Relaxed surfaces of LaCoSi2 (Cmcm)

Miller indices refer to the conventional cell with roughly a = 4.2 Å, b = 16.6 Å, c = 4.1 Å. A slab's termination, or an adsorbate's site, needn't be the most stable one. Unless it was free, the lattice is the bulk crystal's, which may come from another functional.

A (131) slab with H added as an adsorbate (8 Co, 1 H, 8 La and 16 Si atoms), relaxed in RPBE with the first 19 atoms held:
33
Lattice="5.9388 0 0 1.3469 9.4591 0 0 0 25.0395" pbc="T T F"
La 0.767 1.949 7.135
Si 3.607 8.538 7.1
Co 3.644 3.339 7.201
La 6.599 7.575 7.488
Si 3.73 0.999 7.605
Si 1.941 4.783 7.619
Si 5.329 4.768 7.597
Co 3.636 6.32 7.89
Co 6.56 4.54 9.522
Si 5.156 0.367 9.592
La 3.62 3.271 9.822
Si 2.24 6.145 9.875
Si 4.9 6.142 9.911
La 3.534 8.934 10.149
Si 0.678 2.356 10.255
Co 6.499 7.694 10.64
Co 3.481 5.954 11.9
Si 2.016 1.833 12.285
La 6.446 4.714 12.39
La 5.01 0.943 12.635
Si 1.849 7.529 12.621
Si 5.04 7.543 12.614
Si 3.474 3.824 12.951
Co 3.404 9.19 13.299
Co 6.363 7.073 14.492
Si 4.891 3.211 14.924
Si 1.76 8.849 14.872
Si 5.035 8.896 14.923
La 3.41 6.127 15.072
Si 6.414 5.002 15.449
La 1.934 2.089 15.453
Co 5.116 1.083 15.749
H 6.065 1.471 16.943

A (131) slab with H added as an adsorbate (8 Co, 1 H, 8 La and 16 Si atoms), relaxed in RPBE with the first 19 atoms held:
33
Lattice="5.9388 0 0 1.3469 9.4591 0 0 0 25.0395" pbc="T T F"
La 0.767 1.949 7.135
Si 3.607 8.538 7.1
Co 3.644 3.339 7.201
La 6.599 7.575 7.488
Si 3.73 0.999 7.605
Si 1.941 4.783 7.619
Si 5.329 4.768 7.597
Co 3.636 6.32 7.89
Co 6.56 4.54 9.522
Si 5.156 0.367 9.592
La 3.62 3.271 9.822
Si 2.24 6.145 9.875
Si 4.9 6.142 9.911
La 3.534 8.934 10.149
Si 0.678 2.356 10.255
Co 6.499 7.694 10.64
Co 3.481 5.954 11.9
Si 2.016 1.833 12.285
La 6.446 4.714 12.39
Si 5.079 7.51 12.637
La 5.015 0.924 12.721
Si 1.79 7.502 12.66
Si 3.475 3.846 12.977
Co 3.401 9.106 13.013
Co 6.353 7.324 14.653
Si 2.091 8.865 14.912
Si 4.656 8.869 14.922
Si 4.883 3.164 14.972
La 3.347 6.07 15.068
Co 4.987 0.843 15.363
La 1.926 2.234 15.367
Si 6.312 5.153 15.413
H 1.477 4.564 16.429

A (131) slab with H added as an adsorbate (8 Co, 1 H, 8 La and 16 Si atoms), relaxed in RPBE with the first 19 atoms held:
33
Lattice="5.9388 0 0 1.3469 9.4591 0 0 0 25.0395" pbc="T T F"
La 0.767 1.949 7.135
Si 3.607 8.538 7.1
Co 3.644 3.339 7.201
La 6.599 7.575 7.488
Si 3.73 0.999 7.605
Si 1.941 4.783 7.619
Si 5.329 4.768 7.597
Co 3.636 6.32 7.89
Co 6.56 4.54 9.522
Si 5.156 0.367 9.592
La 3.62 3.271 9.822
Si 2.24 6.145 9.875
Si 4.9 6.142 9.911
La 3.534 8.934 10.149
Si 0.678 2.356 10.255
Co 6.499 7.694 10.64
Co 3.481 5.954 11.9
Si 2.016 1.833 12.285
La 6.446 4.714 12.39
Si 5.09 7.504 12.631
La 5.013 0.922 12.739
Si 1.807 7.5 12.663
Si 3.479 3.798 12.921
Co 3.428 9.103 13.003
Co 6.364 7.336 14.645
Si 2.128 8.845 14.922
Si 4.652 8.861 14.943
Si 4.894 3.154 15.029
La 3.408 6.019 15.053
Co 5.004 0.818 15.337
La 1.938 2.25 15.374
Si 6.436 5.117 15.433
H 3.732 3.75 16.031

A (131) slab (8 Co, 8 La and 16 Si atoms), relaxed in RPBE with the first 19 atoms held:
32
Lattice="5.9388 0 0 1.3469 9.4591 0 0 0 25.0395" pbc="T T F"
La 0.767 1.949 7.135
Si 3.607 8.538 7.1
Co 3.644 3.339 7.201
La 6.599 7.575 7.488
Si 3.73 0.999 7.605
Si 1.941 4.783 7.619
Si 5.329 4.768 7.597
Co 3.636 6.32 7.89
Co 6.56 4.54 9.522
Si 5.156 0.367 9.592
La 3.62 3.271 9.822
Si 2.24 6.145 9.875
Si 4.9 6.142 9.911
La 3.534 8.934 10.149
Si 0.678 2.356 10.255
Co 6.499 7.694 10.64
Co 3.481 5.954 11.9
Si 2.016 1.833 12.285
La 6.446 4.714 12.39
Si 5.082 7.506 12.63
La 5.014 0.917 12.721
Si 1.8 7.501 12.664
Si 3.476 3.823 12.95
Co 3.418 9.106 13.016
Co 6.345 7.329 14.65
Si 4.904 3.19 14.933
Si 2.101 8.863 14.922
Si 4.651 8.88 14.94
La 3.376 6.073 15.054
Co 4.99 0.848 15.336
La 1.929 2.241 15.403
Si 6.37 5.111 15.44

A (131) slab with N added as an adsorbate (8 Co, 8 La, 1 N and 16 Si atoms), relaxed in RPBE with the first 19 atoms held:
33
Lattice="5.9388 0 0 1.3469 9.4591 0 0 0 25.0395" pbc="T T F"
La 0.767 1.949 7.135
Si 3.607 8.538 7.1
Co 3.644 3.339 7.201
La 6.599 7.575 7.488
Si 3.73 0.999 7.605
Si 1.941 4.783 7.619
Si 5.329 4.768 7.597
Co 3.636 6.32 7.89
Co 6.56 4.54 9.522
Si 5.156 0.367 9.592
La 3.62 3.271 9.822
Si 2.24 6.145 9.875
Si 4.9 6.142 9.911
La 3.534 8.934 10.149
Si 0.678 2.356 10.255
Co 6.499 7.694 10.64
Co 3.481 5.954 11.9
Si 2.016 1.833 12.285
La 6.446 4.714 12.39
Si 5.07 7.498 12.63
La 5.013 0.906 12.706
Si 1.791 7.493 12.678
Si 3.513 3.804 12.912
Co 3.395 9.11 12.984
Co 6.33 7.368 14.637
Si 4.892 3.14 14.858
Si 2.094 8.877 14.906
Si 4.632 8.891 14.903
La 3.306 6.02 15.152
Co 4.973 0.823 15.36
La 1.936 2.34 15.547
Si 6.27 5.259 15.575
N 1.75 4.532 16.191

A (131) slab with N added as an adsorbate (8 Co, 8 La, 1 N and 16 Si atoms), relaxed in RPBE with the first 19 atoms held:
33
Lattice="5.9388 0 0 1.3469 9.4591 0 0 0 25.0395" pbc="T T F"
La 0.767 1.949 7.135
Si 3.607 8.538 7.1
Co 3.644 3.339 7.201
La 6.599 7.575 7.488
Si 3.73 0.999 7.605
Si 1.941 4.783 7.619
Si 5.329 4.768 7.597
Co 3.636 6.32 7.89
Co 6.56 4.54 9.522
Si 5.156 0.367 9.592
La 3.62 3.271 9.822
Si 2.24 6.145 9.875
Si 4.9 6.142 9.911
La 3.534 8.934 10.149
Si 0.678 2.356 10.255
Co 6.499 7.694 10.64
Co 3.481 5.954 11.9
Si 2.016 1.833 12.285
La 6.446 4.714 12.39
Si 5.113 7.509 12.592
La 5.027 0.879 12.676
Si 1.854 7.506 12.66
Si 3.422 3.764 12.889
Co 3.466 9.129 12.986
Co 6.405 7.523 14.614
Si 2.211 8.888 14.933
Si 4.612 2.921 14.955
La 3.679 6.043 14.978
Si 4.639 8.95 14.953
N 5.721 4.222 15.241
Co 5.038 0.769 15.382
La 1.674 2.425 15.411
Si 0.808 5.562 15.599
